Relaxed structures from a DFT study of the aqueous equilibrium [Ge(C2H4NO2)(OH)4]⁻ + H2O ⇌ [Ge(C2H4NO2)(OH)5]²⁻ + H⁺; ligand, in any protonation state: glycinate

They can include metastable forms and fragments. Learned potentials proposed many of the starting structures.

A dissolved species (2 C, 1 Ge, 9 H, 1 N and 7 O atoms, charge -2, singlet), relaxed in B3LYP-D4 in a continuum of water:
20
pbc="F F F"
Ge 0.63 0.652 -0.864
N -0.923 0.255 0.641
C -1.478 -1.093 0.824
C -0.505 -2.067 1.497
O 0.515 -1.594 2.075
O -0.821 -3.286 1.46
H -0.575 0.604 1.537
H -1.673 0.891 0.364
H -1.778 -1.498 -0.15
H -2.38 -1.058 1.46
O 0.425 2.472 -0.316
O 1.994 1.082 -2.104
O 1.891 0.317 0.511
O -0.806 0.909 -2.074
O 0.605 -1.151 -1.411
H 1.037 2.624 0.418
H 2.136 2.038 -2.067
H 1.49 -0.31 1.146
H -1.063 1.841 -2.038
H 1.281 -1.625 -0.909

A dissolved species (2 C, 1 Ge, 7 H, 1 N and 6 O atoms, charge -2, singlet), relaxed in B3LYP-D4 in a continuum of water:
17
pbc="F F F"
Ge 0.527 1.017 0.949
N -0.73 -0.744 0.165
C -0.164 -1.713 -0.783
C -0.123 -1.225 -2.234
O -0.555 -0.064 -2.496
O 0.336 -2.035 -3.08
H -1.628 -0.399 -0.185
H -0.939 -1.225 1.041
H 0.865 -1.954 -0.474
H -0.732 -2.659 -0.777
O -0.961 1.105 2.036
O 0.261 1.787 -0.673
O 1.217 2.662 1.589
O 1.813 -0.075 1.315
H -0.875 1.907 2.575
H -0.093 1.135 -1.324
H 1.781 2.481 2.354

A dissolved species (2 C, 1 Ge, 9 H, 1 N and 7 O atoms, charge -2, singlet), relaxed in B3LYP-D4 in a continuum of water:
20
pbc="F F F"
Ge -0.808 -0.236 0.949
N -0.178 0.63 -0.968
C 0.959 0.079 -1.718
C 2.32 0.403 -1.091
O 2.371 1.295 -0.197
O 3.309 -0.225 -1.552
H -0.028 1.63 -0.813
H -1.023 0.557 -1.537
H 0.849 -1.011 -1.797
H 0.979 0.482 -2.745
O 0.351 1.004 1.772
O -1.457 -0.857 2.615
O -1.857 -1.427 -0.106
O -2.223 1.028 0.844
O 0.594 -1.505 0.867
H 1.086 1.19 1.153
H -0.873 -1.57 2.91
H -2.738 -1.044 -0.217
H -1.936 1.829 1.304
H 0.301 -2.252 0.327

A dissolved species (2 C, 1 Ge, 9 H, 1 N and 7 O atoms, charge -2, singlet), relaxed in B3LYP-D4 in a continuum of water:
20
pbc="F F F"
Ge 0.029 0.991 -0.667
N -0.791 -0.445 0.723
C 0.045 -1.51 1.297
C 0.404 -2.61 0.292
O -0.245 -2.67 -0.789
O 1.307 -3.413 0.647
H -1.604 -0.863 0.264
H -1.163 0.134 1.479
H -0.481 -2 2.134
H 0.967 -1.071 1.7
O 0.703 2.347 -1.802
O 1.716 0.133 -0.621
O -1.731 1.74 -0.671
O 0.442 1.944 0.949
O -0.492 -0.135 -2.08
H -0.029 2.944 -2.013
H 2.163 0.403 0.194
H -1.755 2.407 0.029
H 0.946 2.731 0.696
H -0.43 -1.056 -1.759

A dissolved species (2 C, 1 Ge, 9 H, 1 N and 7 O atoms, charge -2, singlet), relaxed in B3LYP-D4 in a continuum of water:
20
pbc="F F F"
Ge -0.13 -1.198 0.384
N 0.567 0.369 -0.984
C 0.054 1.744 -0.93
C 0.513 2.523 0.306
O -0.074 3.614 0.528
O 1.466 2.055 0.992
H 1.587 0.382 -0.908
H 0.362 -0.029 -1.902
H 0.393 2.318 -1.81
H -1.043 1.723 -0.955
O 1.106 -2.265 -0.596
O 1.231 -0.693 1.572
O -1.374 0.044 1.114
O -0.615 -2.605 1.556
O -1.444 -1.625 -0.926
H 1.411 0.259 1.432
H 0.616 -2.742 -1.281
H -1.008 0.387 1.94
H -1.352 -3.084 1.153
H -2.267 -1.177 -0.685

A dissolved species with 12 outer waters (2 C, 1 Ge, 33 H, 1 N and 19 O atoms, charge -2, singlet), relaxed in B3LYP-D4 in a continuum of water:
56
pbc="F F F"
Ge -0.781 -0.031 0.067
N -0.419 0.839 -1.831
C 0.579 0.229 -2.721
C 1.999 0.308 -2.171
O 2.283 1.225 -1.355
O 2.825 -0.537 -2.625
H -0.189 1.824 -1.675
H -1.324 0.837 -2.31
H 0.305 -0.816 -2.898
H 0.583 0.744 -3.697
O 0.434 1.243 0.791
O -1.22 -0.711 1.796
O -1.908 -1.245 -0.88
O -2.233 1.177 0.203
O 0.679 -1.217 -0.137
H 1.134 1.398 0.125
H -0.496 -1.278 2.115
H -2.557 -1.632 -0.264
H -1.986 1.927 0.768
H 0.396 -2.01 -0.615
O -3.221 -0.364 -3.1
H -2.773 -0.758 -2.309
H -3.533 0.503 -2.761
O 1.452 -2.049 2.32
H 1.739 -1.176 2.669
H 1.252 -1.834 1.372
O -0.907 3.195 2.101
H -1.264 2.602 2.793
H -0.298 2.594 1.601
O 4.04 0.7 0.773
H 3.449 0.861 0.004
H 3.448 0.718 1.55
O 1.761 -2.912 -3.454
H 1.605 -2.842 -4.407
H 2.164 -2.042 -3.2
O 2.044 0.627 2.845
H 1.658 0.977 3.679
H 1.384 0.859 2.134
O -3.489 -2.118 1.486
H -2.672 -1.602 1.719
H -4.217 -1.487 1.589
O -0.618 -3.422 -1.99
H -1.101 -2.608 -1.709
H 0.142 -3.135 -2.541
O -3.746 2.074 -1.793
H -3.189 1.753 -1.025
H -4.641 2.167 -1.436
O 5.498 -0.207 -2.223
H 4.521 -0.312 -2.353
H 5.887 -0.473 -3.068
O 0.672 1.481 5.123
H 0.726 2.44 5.251
H -0.209 1.331 4.698
O -1.655 1.029 3.759
H -1.522 0.357 3.026
H -2.49 0.799 4.191
